Relaxed structures: KAgH3

In KAgH3, every K atom was replaced by Na, Rb or Cs. Each began in the structure of KAgH3, and the atoms and the lattice relaxed within its symmetry.

KAgH3 (I4/mmm), relaxed in PBEsol (our DFT code):
{"group": "I4/mmm", "cell": {"a": 5.463, "c": 8.444}, "sites": [["Ag", "2a", 0, 0, 0], ["Ag", "2b", 0, 0, 0.5], ["H", "4e", 0, 0, 0.2054], ["H", "8h", 0.226, 0.226, 0.5], ["K", "4d", 0, 0.5, 0.25]]}

KAgH3 (I4/mmm), relaxed in BEEF-vdW (VASP):
{"group": "I4/mmm", "cell": {"a": 5.848, "c": 8.915}, "sites": [["Ag", "2a", 0, 0, 0], ["Ag", "2b", 0, 0, 0.5], ["H", "4e", 0, 0, 0.1954], ["H", "8h", 0.2053, 0.2053, 0.5], ["K", "4d", 0, 0.5, 0.25]]}

NaAgH3 (I4/mmm), relaxed in r2SCAN (VASP):
{"group": "I4/mmm", "cell": {"a": 5.267, "c": 7.508}, "sites": [["Ag", "2a", 0, 0, 0], ["Ag", "2b", 0, 0, 0.5], ["H", "4e", 0, 0, 0.2603], ["H", "8h", 0.2446, 0.2446, 0], ["Na", "4d", 0, 0.5, 0.25]]}

NaAgH3 (I4/mmm), relaxed in HSE06 (our DFT code):
{"group": "I4/mmm", "cell": {"a": 5.302, "c": 7.665}, "sites": [["Ag", "2a", 0, 0, 0], ["Ag", "2b", 0, 0, 0.5], ["H", "4e", 0, 0, 0.2706], ["H", "8h", 0.238, 0.238, 0], ["Na", "4d", 0, 0.5, 0.25]]}

RbAgH3 (I4/mmm), relaxed in r2SCAN (VASP):
{"group": "I4/mmm", "cell": {"a": 5.904, "c": 8.981}, "sites": [["Ag", "2a", 0, 0, 0], ["Ag", "2b", 0, 0, 0.5], ["H", "4e", 0, 0, 0.1902], ["H", "8h", 0.2002, 0.2002, 0.5], ["Rb", "4d", 0, 0.5, 0.25]]}

RbAgH3 (I4/mmm), relaxed in HSE06 (our DFT code):
{"group": "I4/mmm", "cell": {"a": 6.079, "c": 9.058}, "sites": [["Ag", "2a", 0, 0, 0], ["Ag", "2b", 0, 0, 0.5], ["H", "4e", 0, 0, 0.1891], ["H", "8h", 0.1923, 0.1923, 0.5], ["Rb", "4d", 0, 0.5, 0.25]]}

CsAgH3 (I4/mmm), relaxed in BEEF-vdW (VASP):
{"group": "I4/mmm", "cell": {"a": 6.59, "c": 9.67}, "sites": [["Ag", "2a", 0, 0, 0], ["Ag", "2b", 0, 0, 0.5], ["Cs", "4d", 0, 0.5, 0.25], ["H", "4e", 0, 0, 0.1779], ["H", "8h", 0.1791, 0.1791, 0.5]]}

CsAgH3 (I4/mmm), relaxed in r2SCAN (VASP):
{"group": "I4/mmm", "cell": {"a": 6.32, "c": 9.314}, "sites": [["Ag", "2a", 0, 0, 0], ["Ag", "2b", 0, 0, 0.5], ["Cs", "4d", 0, 0.5, 0.25], ["H", "4e", 0, 0, 0.182], ["H", "8h", 0.1849, 0.1849, 0.5]]}

CsAgH3 (I4/mmm), relaxed in HSE06 (our DFT code):
{"group": "I4/mmm", "cell": {"a": 6.452, "c": 9.444}, "sites": [["Ag", "2a", 0, 0, 0], ["Ag", "2b", 0, 0, 0.5], ["Cs", "4d", 0, 0.5, 0.25], ["H", "4e", 0, 0, 0.1804], ["H", "8h", 0.1802, 0.1802, 0.5]]}

RbAgH3 (I4/mmm), held on the lattice of KAgH3, relaxed in PBEsol (our DFT code):
{"group": "I4/mmm", "cell": {"a": 5.474, "c": 8.465}, "sites": [["Ag", "2a", 0, 0, 0], ["Ag", "2b", 0, 0, 0.5], ["H", "4e", 0, 0, 0.2031], ["H", "8h", 0.224, 0.224, 0.5], ["Rb", "4d", 0, 0.5, 0.25]]}

RbAgH3 (I4/mmm), held on the lattice of KAgH3, relaxed in r2SCAN (VASP):
{"group": "I4/mmm", "cell": {"a": 5.59, "c": 8.661}, "sites": [["Ag", "2a", 0, 0, 0], ["Ag", "2b", 0, 0, 0.5], ["H", "4e", 0, 0, 0.1977], ["H", "8h", 0.2143, 0.2143, 0.5], ["Rb", "4d", 0, 0.5, 0.25]]}

RbAgH3 (I4/mmm), held on the lattice of KAgH3, relaxed in HSE06 (our DFT code):
{"group": "I4/mmm", "cell": {"a": 5.765, "c": 8.763}, "sites": [["Ag", "2a", 0, 0, 0], ["Ag", "2b", 0, 0, 0.5], ["H", "4e", 0, 0, 0.1958], ["H", "8h", 0.2039, 0.2039, 0.5], ["Rb", "4d", 0, 0.5, 0.25]]}
